Relaxed surfaces of KAl3As2S2 (I-4m2)

Miller indices refer to the conventional cell with roughly a = 3.9 Å, c = 24.0 Å. A slab's termination, or an adsorbate's site, needn't be the most stable one. Unless it was free, the lattice is the bulk crystal's, which may come from another functional.

A (001) slab (6 Al, 4 As, 2 K and 4 S atoms), relaxed in r2SCAN+rVV10:
16
Lattice="5.4427 0 0 0 5.4427 0 0 0 27.9165" pbc="T T F"
K 1.361 1.361 8.258
S 4.082 1.361 9.731
S 1.361 4.082 9.746
Al 2.767 2.758 11.039
Al 5.397 5.406 11.039
As 1.361 1.361 12.448
As 4.082 4.082 12.54
Al 2.679 0 13.958
Al 0.042 2.721 13.958
As 4.082 1.361 15.376
As 1.361 4.082 15.469
Al 5.397 0.037 16.877
Al 2.767 2.685 16.877
S 1.361 1.361 18.171
S 4.082 4.082 18.185
K 1.361 4.082 19.659

A (001) slab (3 Al, 2 As, 1 K and 2 S atoms), relaxed in r2SCAN+rVV10 with the first 3 atoms held:
8
Lattice="3.8485 0 0 0 3.8485 0 0 0 25.9611" pbc="T T F"
Al 1.924 1.924 12.003
As 1.924 0 13.467
Al 0 0 14.921
S 1.924 0 7.863
Al 0 0 9.028
As 0 1.924 10.585
S 0 1.924 16.326
K 1.924 0 17.909
